Relaxed structures from a DFT study of interstitial H near the interface of HfO2/SiO2 on Si(001)

They can include metastable forms and reference structures, such as a clean host or a free molecule. Learned potentials proposed many of the starting structures, and made any amorphous part.

A periodic cell (H5Hf33O130Si122, charge -1), relaxed in r2SCAN:
290
Lattice="10.8885 0 0 0 10.8885 0 1.0762 -0.3654 37.9438" pbc="T T T"
O 2.867 2.729 0.126
O 8.331 8.11 0.174
Si 9.474 9.268 0.237
Si 4.046 3.856 0.266
Si 1.605 1.732 0.405
Si 2.018 7.048 0.354
Si 4.119 9.385 0.387
Si 7.524 1.795 0.545
Si 7.212 6.97 0.475
Si 9.197 3.575 0.579
Si 0.258 8.149 1.514
Si 2.845 0.049 1.586
Si 5.691 2.783 1.628
Si 8.502 0.02 1.69
Si 3.045 5.465 1.698
Si 5.648 8.198 1.718
Si 0.115 2.768 1.835
Si 8.325 5.383 1.769
Si 4.289 1.377 2.947
Si 1.578 4.16 3.046
Si 9.802 6.794 2.967
Si 1.547 9.53 2.971
Si 7.051 9.574 3.019
Si 6.944 4.104 3.133
Si 4.36 6.806 3.103
Si 9.8 1.294 3.171
Si 2.946 2.739 4.347
Si 8.422 8.166 4.337
Si 5.647 0.029 4.355
Si 8.365 2.706 4.415
Si 0.231 5.493 4.412
Si 2.93 8.191 4.359
Si 5.664 5.468 4.507
Si 0.277 10.836 4.466
Si 9.751 4.093 5.746
Si 4.304 9.545 5.734
Si 1.627 1.373 5.759
Si 6.997 1.363 5.755
Si 4.268 4.081 5.772
Si 1.585 6.847 5.754
Si 7.077 6.838 5.774
Si 9.753 9.495 5.764
Si 2.973 0.02 7.13
Si 8.381 -0.005 7.081
Si 0.234 2.73 7.101
Si 5.652 2.73 7.11
Si 2.927 5.473 7.104
Si 8.412 5.452 7.133
Si 0.224 8.16 7.135
Si 5.683 8.193 7.106
Si 9.736 1.359 8.44
Si 4.333 1.38 8.5
Si 1.581 4.115 8.463
Si 7.017 4.084 8.464
Si 4.313 6.813 8.457
Si 9.765 6.806 8.509
Si 1.59 9.532 8.467
Si 7.049 9.546 8.475
Si 5.716 0.024 9.841
Si 11.081 -0.014 9.798
Si 8.365 2.703 9.812
Si 2.972 2.786 9.812
Si 5.665 5.448 9.824
Si 2.971 8.185 9.822
Si 8.393 8.18 9.848
Si 11.116 5.437 9.857
Si 1.578 1.386 11.056
Si 4.336 4.111 11.242
Si 9.703 4.066 11.162
Si 1.607 6.822 11.179
Si 7.01 6.812 11.181
Si 4.371 9.538 11.17
Si 9.736 9.544 11.233
Si 7.051 1.361 11.256
Si 2.991 0.096 12.382
Si 11.073 2.651 12.428
Si 8.358 5.447 12.525
Si 11.139 8.175 12.539
Si 5.698 2.734 12.624
Si 2.977 5.516 12.574
Si 5.704 8.176 12.588
Si 8.363 -0.03 12.662
Si 1.534 4.057 13.693
Si 1.704 9.601 13.717
Si 4.298 1.339 13.915
Si 9.81 1.311 13.939
Si 9.748 6.806 13.858
Si 7.038 4.114 13.996
Si 4.279 6.91 14.008
Si 7.043 9.471 14.088
Si 2.628 2.544 15.06
Si 10.947 5.217 15.057
Si 0.603 0.157 15.163
Si 8.749 2.978 15.183
Si 3.361 8.797 15.168
Si 5.161 10.418 15.171
Si 5.862 5.75 15.281
Si 8.272 7.828 15.387
O 1.594 1.39 15.58
O 9.859 4.106 15.643
O 7.054 6.779 15.672
H 0.832 5.869 16.133
O 3.001 3.392 16.393
O 8.18 2.243 16.522
O 11.301 10.198 16.543
H 5.435 -0.064 16.579
O 5.157 5.397 16.706
O 2.672 8.725 16.664
O 8.979 8.073 16.794
Si 1.4 9.317 17.523
Si 2.518 3.481 17.944
O 6.416 3.498 17.936
Si 7.874 2.78 18.023
O 10 6.118 18
O 1.019 4.113 18.064
Si 5.299 4.65 18.126
O 0.596 8.078 18.127
Si 9.807 7.855 18.266
O 9.179 3.638 18.472
O 2.599 1.99 18.55
O 3.787 4.277 18.615
Si 10.444 4.715 18.612
H 9.577 9.307 18.595
O 2.03 10.296 18.662
O 7.572 1.532 18.988
O 5.945 5.563 19.304
Si 2.048 0.801 19.478
O 8.991 7.485 19.796
O 11.413 1.253 19.853
O 6.689 10.1 20.007
O 10.695 4.813 20.215
Si 7.54 0.584 20.28
O 9.101 0.27 20.607
O 2.92 0.65 20.834
Si 6.374 5.181 20.82
Si 10.414 1.042 21.076
O 7.82 4.547 21.14
Si 9.193 7.934 21.306
Hf 6.027 8.783 21.295
O 5.262 4.146 21.44
O 6.348 6.638 21.548
O 6.994 1.285 21.629
O 3.245 5.769 21.671
O 10.303 8.973 21.679
Hf 9.728 4.487 21.811
O 10.074 2.435 21.925
O 4.169 8.235 21.922
O 1.557 7.729 22.135
O 7.829 8.516 22.127
O 2.808 3.166 22.165
Si 3.867 4.37 22.192
O 11.144 0.312 22.332
O 9.374 6.577 22.266
Si 3.011 7.197 22.375
O 5.442 10.242 22.573
Hf 3.099 1.053 22.75
Hf 0.699 9.249 23.128
O 11.278 4.812 23.165
O 2.609 9.975 23.276
Hf 7.547 6.607 23.369
Hf 6.557 0.856 23.511
O 4.856 1.932 23.575
O 1.597 1.835 23.779
O 3.823 4.591 23.857
O 6.436 4.973 23.85
Hf 10.435 1.559 23.954
O 8.398 1.96 24.009
O 8.834 4.838 24.016
O 3.318 7.201 24.055
O 5.854 7.586 24.097
Hf 4.44 9.187 24.118
Hf 1.831 3.845 24.192
Hf 10.396 6.053 24.71
O 11.448 7.846 24.661
O 10.627 10.618 24.732
O 8.686 7.451 24.824
O 6.2 10.146 24.896
Hf 7.488 3.59 25.027
Hf 5.012 5.905 25.009
O 3.697 0.327 25.096
O 10.981 3.066 25.277
O 6.551 1.666 25.536
O 1.343 5.491 25.472
Hf 4.51 2.186 25.71
O 2.7 3.025 25.928
O 5.563 3.998 25.974
Hf 2.13 7.319 26.009
O 3.693 8.764 26.03
O 6.672 6.263 26.354
O 3.724 6.014 26.523
O 8.592 9.767 26.53
O 9.779 6.006 26.613
Hf 6.812 -0.243 26.744
Hf 8.275 7.578 26.798
Hf 10.51 10.422 26.782
O 1.442 0.772 26.869
O 7.973 3.746 26.927
O 1.26 9.118 26.877
Hf 3.011 10.468 26.907
O 9.908 1.448 27.046
Hf 0.924 2.712 27.16
O 4.67 0.906 27.371
O 6.47 8.828 27.564
Hf 6.486 4.905 27.907
O 9.95 7.944 28.04
O 1.915 6.901 28.079
O 7.245 1.13 28.193
O 10.371 3.905 28.211
O 2.211 3.798 28.336
Hf 8.857 2.489 28.381
O 4.874 3.682 28.506
Hf 3.357 5.476 28.503
O 8.01 6.152 28.566
Hf 9.944 5.851 28.74
O 5.199 6.398 28.859
O 2.76 9.703 28.877
O 10.605 10.333 28.877
Hf 11.702 8.509 28.977
Hf 5.573 1.872 29.203
O 0.909 1.865 29.366
O 7.277 3.454 29.417
Hf 5.743 8.334 29.388
O 5.386 10.485 29.677
O 3.705 1.499 29.912
O 11.051 6.93 30.122
Hf 2.344 2.97 30.203
O 9.257 1.868 30.282
O 2.88 5.119 30.395
O 7.361 8.204 30.367
Hf 3.58 10.357 30.527
Hf 10.88 0.485 30.584
O 9.52 4.648 30.751
O 4.389 8.467 30.902
O 0.908 9.355 30.889
O 5.837 2.482 31.247
Hf 7.911 3.231 31.394
O 1.925 0.845 31.618
O 1.042 3.677 31.666
Si 7.693 8.399 31.934
Si 10.561 4.491 31.964
O 3.491 3.377 32.075
O 7.056 4.918 32.075
Hf 11.147 7.855 32.127
O 9.154 7.838 32.202
O 9.866 0.082 32.283
O 2.376 7.205 32.265
O 7.444 9.946 32.315
Si 4.815 2.587 32.515
Hf 2.495 5.176 32.46
O 7.796 1.701 32.642
O 11.217 5.804 32.628
O 3.195 9.828 32.713
O 6.487 7.582 32.756
Si 8.394 0.238 32.922
O 4.238 1.111 32.902
Si 2.727 0.464 33.002
O 4.711 5.936 32.95
Hf 4.04 7.945 32.953
O 9.749 3.58 33.074
Si 6.36 5.93 33.089
O 5.431 3.305 33.846
O 11.187 8.71 33.921
O 1.907 0.767 34.325
O 2.421 5.191 34.427
O 8.248 0.054 34.548
O 7.175 5.828 34.503
Si 9.969 3.43 34.729
O 3.402 7.614 34.819
O 11.495 2.876 35.072
O 9.247 7.459 35.235
O 3.474 2.534 35.33
O 8.776 2.502 35.264
O 9.625 4.905 35.284
Si 10.745 8.132 35.35
Si 1.944 1.951 35.442
Si 5.102 2.79 35.37
Si 2.43 6.449 35.437
O 6.185 1.561 35.526
Si 8.474 6.054 35.464
Si 7.798 1.232 35.556
O 11.811 6.977 35.734
O 5.435 3.806 36.605
O 10.799 9.226 36.584
O 1.857 1.264 36.908
O 2.863 5.881 36.901
O 7.853 5.994 36.965
O 8.148 0.767 37.054
H 5.844 9.588 37.12
H 10.764 3.635 37.198
O 4.115 7.882 37.857

A periodic cell (H5Hf33O130Si122, charge -1), relaxed in r2SCAN:
290
Lattice="10.8885 0 0 0 10.8885 0 1.0762 -0.3654 37.9438" pbc="T T T"
O 2.854 2.739 0.103
O 8.319 8.121 0.157
Si 9.461 9.278 0.243
Si 4.032 3.865 0.267
Si 1.594 1.743 0.402
Si 2.005 7.058 0.361
Si 4.105 9.394 0.395
Si 7.202 6.983 0.479
Si 7.511 1.808 0.553
Si 9.184 3.588 0.584
Si 0.244 8.159 1.522
Si 2.831 0.061 1.591
Si 5.675 2.793 1.632
Si 8.487 0.03 1.696
Si 3.032 5.473 1.702
Si 5.636 8.207 1.724
Si 0.106 2.778 1.836
Si 8.313 5.397 1.775
Si 4.275 1.388 2.957
Si 9.789 6.806 2.98
Si 1.535 9.541 2.979
Si 7.038 9.584 3.031
Si 6.929 4.117 3.136
Si 1.566 4.169 3.057
Si 4.348 6.814 3.111
Si 9.789 1.306 3.175
Si 5.634 0.04 4.369
Si 2.935 2.749 4.361
Si 8.351 2.72 4.417
Si 0.219 5.503 4.426
Si 2.917 8.2 4.369
Si 8.409 8.178 4.355
Si 0.264 -0.041 4.474
Si 5.651 5.479 4.518
Si 4.29 9.554 5.749
Si 1.613 1.381 5.772
Si 6.987 1.38 5.765
Si 4.258 4.093 5.788
Si 9.732 4.104 5.756
Si 7.063 6.848 5.792
Si 1.574 6.859 5.77
Si 9.743 9.51 5.78
Si 2.959 0.028 7.149
Si 8.372 0.014 7.096
Si 0.212 2.736 7.107
Si 5.645 2.744 7.128
Si 2.916 5.483 7.123
Si 5.669 8.205 7.126
Si 8.398 5.463 7.155
Si 0.212 8.172 7.155
Si 4.323 1.389 8.513
Si 9.728 1.369 8.468
Si 1.555 4.119 8.463
Si 7.009 4.094 8.495
Si 4.307 6.817 8.482
Si 9.751 6.823 8.533
Si 1.579 9.539 8.495
Si 7.043 9.565 8.486
Si 11.067 -0.009 9.834
Si 8.365 2.716 9.847
Si 2.949 2.798 9.809
Si 2.962 8.187 9.85
Si 5.719 0.043 9.857
Si 11.098 5.439 9.87
Si 5.658 5.461 9.86
Si 8.374 8.2 9.872
Si 1.569 1.401 11.075
Si 4.31 4.106 11.246
Si 9.674 4.11 11.205
Si 1.587 6.815 11.199
Si 7.016 6.827 11.221
Si 4.375 9.553 11.179
Si 7.027 1.396 11.289
Si 9.71 9.559 11.282
Si 3.002 0.106 12.388
Si 11.069 2.687 12.436
Si 5.72 2.819 12.645
Si 8.293 5.426 12.607
Si 2.984 5.525 12.592
Si 5.692 8.187 12.618
Si 11.11 8.15 12.565
Si 8.329 0.002 12.717
Si 1.561 4.045 13.715
Si 1.77 9.516 13.681
Si 4.354 1.342 13.886
Si 9.87 1.297 13.931
Si 9.737 6.777 13.924
Si 7.149 3.989 14.081
Si 4.314 6.881 14.052
Si 7.018 9.48 14.148
Si 2.679 2.491 15.032
Si 0.664 0.091 15.056
Si 11.006 5.21 15.102
Si 5.937 5.667 15.234
Si 3.347 8.734 15.213
Si 5.116 10.413 15.219
Si 8.249 7.826 15.442
O 1.705 1.271 15.52
Si 9.546 2.543 15.84
O 9.988 4.132 15.847
O 7.078 6.74 15.75
H 0.944 5.921 16.113
O 3.01 3.313 16.404
O 11.243 10.196 16.479
H 5.384 -0.044 16.623
O 8.105 2.27 16.572
O 5.16 5.346 16.66
O 2.534 8.632 16.683
H 10.515 1.942 16.793
O 8.901 8.125 16.944
Si 1.312 9.356 17.489
Si 2.554 3.418 17.944
O 10.027 5.962 18
Si 7.797 2.755 18.072
O 6.38 3.518 18.055
O 1.034 4.007 18.099
Si 5.267 4.683 18.106
Si 9.786 7.552 18.179
O 11.23 8.283 18.227
O 2.667 1.952 18.603
O 9.156 3.542 18.566
O 3.761 4.297 18.61
Si 10.468 4.537 18.641
O 1.973 10.291 18.647
O 7.46 1.505 19.018
O 5.887 5.64 19.277
Si 2.05 0.776 19.496
O 9.005 7.784 19.626
O 11.427 1.27 19.872
O 6.643 10.075 19.995
O 10.702 4.786 20.223
Si 7.524 0.537 20.277
O 9.114 0.226 20.479
Si 6.341 5.212 20.773
O 2.9 0.584 20.863
Si 10.379 1.03 21.047
O 7.787 4.561 21.073
Si 9.169 8.004 21.222
Hf 5.964 8.801 21.306
O 5.246 4.172 21.413
O 6.335 6.67 21.513
O 10.322 8.968 21.634
O 7.068 1.202 21.672
O 3.21 5.768 21.664
Hf 9.681 4.472 21.801
O 10.006 2.419 21.887
O 4.111 8.242 21.897
O 9.292 6.588 22.073
O 7.819 8.568 22.05
O 2.818 3.151 22.158
Si 3.855 4.375 22.176
O 1.513 7.707 22.163
O 11.056 0.299 22.332
Si 2.976 7.193 22.374
O 5.362 10.28 22.58
Hf 3.116 1.04 22.764
O 11.253 4.811 23.141
Hf 0.667 9.25 23.137
Hf 7.548 6.632 23.315
O 2.564 9.967 23.296
Hf 6.548 0.848 23.541
O 4.87 1.958 23.579
O 1.573 1.824 23.74
O 3.813 4.604 23.839
O 6.436 5.006 23.818
Hf 10.412 1.556 23.94
O 8.825 4.872 23.948
O 8.385 1.991 24.013
O 5.848 7.613 24.041
O 3.311 7.21 24.051
Hf 4.411 9.195 24.124
Hf 1.818 3.837 24.163
Hf 10.398 6.041 24.718
O 11.428 7.84 24.67
O 10.604 10.62 24.729
O 8.693 7.456 24.777
O 6.196 10.143 24.896
Hf 7.477 3.613 25.007
Hf 5.009 5.924 24.979
O 3.696 0.337 25.07
O 10.972 3.077 25.255
O 6.551 1.674 25.546
O 1.347 5.488 25.457
Hf 4.509 2.203 25.711
O 2.689 3.023 25.897
O 5.559 4.014 25.933
Hf 2.126 7.321 26.006
O 3.687 8.774 26.032
O 6.669 6.278 26.322
O 3.728 6.023 26.505
O 8.578 9.777 26.518
O 9.759 6.002 26.597
Hf 6.795 -0.237 26.755
O 1.432 0.782 26.848
Hf 8.27 7.59 26.769
Hf 10.497 10.43 26.783
O 7.968 3.763 26.902
O 1.254 9.129 26.867
Hf 2.997 10.479 26.903
O 9.901 1.46 27.037
Hf 0.914 2.722 27.148
O 4.664 0.904 27.356
O 6.468 8.824 27.554
Hf 6.482 4.921 27.886
O 9.947 7.949 28.011
O 1.915 6.908 28.067
O 7.242 1.141 28.19
O 10.365 3.922 28.195
O 2.213 3.798 28.316
Hf 8.851 2.505 28.374
O 4.876 3.681 28.46
Hf 3.353 5.477 28.489
O 7.997 6.177 28.542
Hf 9.929 5.864 28.74
O 5.196 6.398 28.843
O 2.746 9.724 28.867
O 10.591 10.339 28.869
Hf 11.694 8.519 28.971
Hf 5.571 1.888 29.198
O 0.899 1.873 29.345
O 7.273 3.478 29.399
Hf 5.74 8.335 29.383
O 5.385 10.493 29.657
O 3.702 1.514 29.893
O 11.04 6.943 30.105
Hf 2.331 2.977 30.195
O 9.253 1.889 30.268
O 2.877 5.119 30.376
O 7.356 8.21 30.363
Hf 3.581 10.37 30.518
Hf 10.873 0.496 30.579
O 9.513 4.672 30.731
O 4.381 8.478 30.884
O 0.893 9.367 30.879
O 5.825 2.509 31.231
Hf 7.902 3.252 31.389
O 1.917 0.862 31.599
O 1.029 3.692 31.648
Si 7.686 8.41 31.932
Si 10.55 4.509 31.95
O 3.477 3.386 32.065
O 7.048 4.937 32.065
Hf 11.14 7.873 32.133
O 2.37 7.217 32.249
O 9.148 7.848 32.191
O 9.855 0.1 32.27
O 7.438 9.958 32.304
Si 4.806 2.603 32.507
Hf 2.488 5.189 32.456
O 7.78 1.712 32.616
O 11.211 5.819 32.613
O 3.182 9.841 32.692
O 6.477 7.596 32.75
Si 8.382 0.253 32.916
O 4.234 1.117 32.87
O 4.701 5.949 32.937
Si 2.719 0.479 32.987
Hf 4.031 7.957 32.952
O 9.731 3.599 33.053
Si 6.351 5.943 33.087
O 5.421 3.317 33.836
O 11.172 8.728 33.917
O 1.9 0.782 34.308
O 2.415 5.208 34.415
O 8.235 0.073 34.537
O 7.164 5.841 34.497
Si 9.957 3.445 34.718
O 3.388 7.626 34.805
O 11.484 2.888 35.048
O 8.759 2.518 35.238
O 9.234 7.475 35.22
O 3.463 2.547 35.305
O 9.615 4.922 35.264
Si 1.933 1.964 35.434
Si 5.091 2.804 35.368
Si 2.417 6.462 35.437
Si 10.73 8.148 35.352
O 6.174 1.573 35.511
Si 8.463 6.069 35.464
Si 7.787 1.248 35.554
O 11.796 6.986 35.712
O 5.424 3.819 36.598
O 10.792 9.236 36.584
O 1.847 1.278 36.896
O 2.849 5.898 36.896
O 8.144 0.79 37.048
O 7.846 6.004 36.962
H 5.828 9.596 37.123
H 10.739 3.639 37.193
O 4.101 7.891 37.854

A periodic cell (H5Hf33O130Si122, charge +1), relaxed in r2SCAN:
290
Lattice="10.8885 0 0 0 10.8885 0 1.0762 -0.3654 37.9438" pbc="T T T"
O 2.862 2.733 0.14
O 8.326 8.116 0.197
Si 4.041 3.86 0.276
Si 9.469 9.273 0.255
Si 1.597 1.739 0.406
Si 2.011 7.051 0.364
Si 4.112 9.391 0.405
Si 7.207 6.974 0.486
Si 7.52 1.803 0.555
Si 9.191 3.584 0.593
Si 0.251 8.151 1.532
Si 2.834 0.055 1.6
Si 5.684 2.785 1.642
Si 8.493 0.025 1.704
Si 3.038 5.467 1.711
Si 5.641 8.2 1.733
Si 0.109 2.769 1.845
Si 8.316 5.388 1.787
Si 4.28 1.38 2.963
Si 9.794 6.797 2.986
Si 1.54 9.534 2.988
Si 7.043 9.577 3.036
Si 1.571 4.161 3.061
Si 4.352 6.807 3.119
Si 9.793 1.298 3.185
Si 6.936 4.106 3.15
Si 5.638 0.03 4.373
Si 2.938 2.74 4.366
Si 8.358 2.708 4.433
Si 0.223 5.492 4.431
Si 2.922 8.192 4.377
Si 8.414 8.169 4.357
Si 5.655 5.47 4.526
Si 0.267 10.839 4.484
Si 1.617 1.373 5.781
Si 6.99 1.364 5.773
Si 4.26 4.083 5.793
Si 9.744 4.093 5.767
Si 1.579 6.846 5.774
Si 7.07 6.84 5.797
Si 4.296 9.544 5.755
Si 9.744 9.499 5.787
Si 8.371 -0.002 7.105
Si 0.225 2.729 7.126
Si 5.645 2.731 7.13
Si 2.919 5.472 7.127
Si 5.673 8.193 7.131
Si 2.963 0.018 7.154
Si 8.405 5.451 7.157
Si 0.215 8.159 7.155
Si 4.324 1.382 8.519
Si 9.726 1.361 8.469
Si 1.574 4.113 8.489
Si 7.008 4.083 8.489
Si 4.306 6.808 8.485
Si 9.76 6.805 8.533
Si 1.582 9.524 8.493
Si 7.037 9.55 8.5
Si 11.072 -0.019 9.821
Si 8.354 2.707 9.844
Si 2.966 2.784 9.839
Si 5.704 0.031 9.867
Si 5.654 5.44 9.857
Si 11.114 5.44 9.887
Si 2.961 8.173 9.853
Si 8.38 8.176 9.868
Si 1.572 1.379 11.076
Si 9.695 4.075 11.191
Si 1.613 6.804 11.228
Si 7.001 6.812 11.209
Si 4.354 9.543 11.189
Si 7.028 1.374 11.291
Si 4.328 4.103 11.282
Si 9.722 9.535 11.253
Si 2.978 0.09 12.412
Si 11.071 2.651 12.438
Si 8.337 5.445 12.564
Si 2.985 5.497 12.64
Si 5.677 8.172 12.605
Si 11.135 8.177 12.562
Si 8.353 -0.026 12.674
Si 5.681 2.738 12.686
Si 1.541 4.008 13.741
Si 1.688 9.595 13.754
Si 9.79 1.325 13.939
Si 9.778 6.779 13.892
Si 4.28 1.312 13.958
Si 7.031 4.131 14.06
Si 4.295 6.919 14.068
Si 6.985 9.515 14.1
Si 2.604 2.47 15.119
Si 10.952 5.16 15.094
Si 0.548 0.15 15.166
Si 8.733 2.96 15.216
Si 3.306 8.77 15.227
Si 8.228 7.844 15.291
Si 5.109 10.402 15.259
Si 5.903 5.797 15.357
O 1.57 1.316 15.692
O 9.852 4.076 15.712
O 7.142 6.789 15.868
H 0.839 5.821 16.167
O 3.026 3.321 16.436
O 8.171 2.176 16.537
O 11.112 10.132 16.554
H 5.419 -0.074 16.658
O 5.125 5.464 16.744
O 2.508 8.665 16.699
H 9.648 9.082 16.735
O 9.087 8.273 16.898
Si 1.319 9.366 17.555
O 6.437 3.558 17.867
Si 7.817 2.723 18.024
Si 2.567 3.419 17.987
O 9.98 5.928 17.953
O 1.033 4.005 18.084
Si 5.301 4.678 18.141
Si 9.861 7.483 18.294
O 11.276 8.238 18.275
O 9.18 3.494 18.507
O 2.667 1.954 18.632
O 3.799 4.274 18.635
Si 10.461 4.5 18.656
O 1.954 10.329 18.664
O 7.396 1.52 18.985
O 5.96 5.584 19.303
Si 2.05 0.801 19.563
O 8.993 7.772 19.625
O 11.425 1.289 19.902
O 6.638 10.082 19.995
O 10.678 4.817 20.207
Si 7.497 0.56 20.275
O 9.101 0.283 20.421
Si 6.382 5.214 20.83
O 2.904 0.581 20.901
Si 10.353 1.056 21.07
O 7.821 4.549 21.093
Si 9.183 8.032 21.25
O 5.269 4.186 21.443
Hf 5.968 8.831 21.355
O 6.387 6.697 21.51
O 10.382 8.976 21.542
O 7.058 1.221 21.667
O 3.229 5.773 21.668
O 4.115 8.246 21.838
O 10.011 2.452 21.891
Hf 9.705 4.491 21.853
O 9.303 6.614 22.074
O 7.854 8.62 22.064
O 2.85 3.153 22.176
Si 3.874 4.388 22.204
O 1.526 7.71 22.161
O 10.982 0.296 22.354
Si 2.994 7.206 22.37
O 5.344 10.317 22.598
Hf 3.147 1.052 22.82
O 11.285 4.837 23.146
Hf 0.675 9.253 23.133
Hf 7.573 6.671 23.35
O 2.558 9.969 23.301
Hf 6.563 0.872 23.565
O 4.896 1.992 23.608
O 1.57 1.826 23.731
O 6.461 5.043 23.817
O 3.824 4.63 23.857
O 8.852 4.891 23.943
Hf 10.417 1.555 23.985
O 8.394 2.007 24.009
O 3.339 7.242 24.043
O 5.865 7.657 24.021
Hf 1.833 3.845 24.184
Hf 4.413 9.227 24.158
Hf 10.42 6.051 24.75
O 11.449 7.848 24.666
O 10.625 10.616 24.747
O 8.725 7.478 24.794
O 6.207 10.169 24.907
Hf 7.488 3.632 25.017
Hf 5.027 5.953 24.985
O 3.703 0.356 25.057
O 10.989 3.098 25.265
O 1.373 5.5 25.47
O 6.574 1.695 25.562
Hf 4.534 2.224 25.747
O 2.705 3.026 25.901
O 5.575 4.038 25.921
Hf 2.143 7.336 26.022
O 3.705 8.792 26.049
O 6.69 6.293 26.316
O 3.749 6.046 26.508
O 8.588 9.79 26.532
O 9.78 6.012 26.617
Hf 6.802 -0.231 26.78
Hf 8.287 7.609 26.797
Hf 10.506 10.437 26.805
O 1.442 0.794 26.852
O 7.986 3.778 26.904
O 1.268 9.137 26.876
Hf 3.001 10.493 26.924
O 9.91 1.473 27.032
Hf 0.926 2.733 27.172
O 4.682 0.895 27.357
O 6.488 8.824 27.565
Hf 6.499 4.934 27.893
O 9.96 7.963 28.028
O 1.935 6.92 28.075
O 7.258 1.149 28.201
O 10.377 3.932 28.207
O 2.234 3.804 28.322
Hf 8.865 2.513 28.385
O 4.899 3.67 28.433
Hf 3.366 5.487 28.498
O 8.008 6.194 28.547
Hf 9.941 5.87 28.764
O 5.214 6.397 28.848
O 2.755 9.742 28.876
O 10.607 10.352 28.881
Hf 0.821 8.528 28.988
Hf 5.59 1.896 29.214
O 0.913 1.884 29.346
O 7.289 3.492 29.405
Hf 5.757 8.337 29.399
O 5.402 10.495 29.659
O 3.719 1.522 29.898
O 11.059 6.95 30.117
Hf 2.345 2.983 30.208
O 9.268 1.9 30.276
O 2.901 5.123 30.382
O 7.371 8.211 30.377
Hf 3.602 10.378 30.528
Hf 10.889 0.507 30.594
O 9.526 4.686 30.742
O 4.392 8.483 30.891
O 0.904 9.377 30.892
O 5.84 2.521 31.239
Hf 7.917 3.263 31.402
O 1.933 0.876 31.605
O 1.043 3.706 31.654
Si 7.7 8.417 31.947
Si 10.565 4.522 31.961
O 3.49 3.393 32.075
O 7.061 4.944 32.079
Hf 11.153 7.883 32.148
O 9.162 7.857 32.21
O 9.868 0.11 32.279
O 2.385 7.226 32.261
O 7.45 9.967 32.31
Si 4.82 2.611 32.515
Hf 2.505 5.199 32.465
O 7.794 1.722 32.629
O 11.225 5.83 32.627
O 3.195 9.851 32.697
O 6.488 7.605 32.765
Si 8.394 0.261 32.922
O 4.249 1.126 32.879
O 4.711 5.957 32.948
Si 2.733 0.489 32.994
Hf 4.044 7.966 32.965
O 9.745 3.607 33.062
Si 6.362 5.951 33.098
O 5.432 3.324 33.848
O 11.188 8.732 33.937
O 1.913 0.79 34.316
O 2.423 5.209 34.425
O 8.249 0.077 34.545
O 7.173 5.846 34.511
Si 9.969 3.45 34.724
O 3.401 7.629 34.821
O 11.495 2.894 35.067
O 9.246 7.477 35.246
O 8.775 2.522 35.256
O 3.476 2.55 35.33
O 9.628 4.924 35.28
Si 1.944 1.969 35.44
Si 5.103 2.806 35.375
Si 2.428 6.463 35.444
Si 10.743 8.148 35.365
O 6.187 1.578 35.526
Si 8.474 6.069 35.471
Si 7.8 1.252 35.558
O 11.81 6.99 35.739
O 5.432 3.815 36.618
O 10.798 9.234 36.605
O 1.854 1.28 36.907
O 2.861 5.892 36.906
O 7.858 5.999 36.975
O 8.152 0.789 37.057
H 5.84 9.597 37.14
H 10.757 3.647 37.211
O 4.107 7.888 37.877
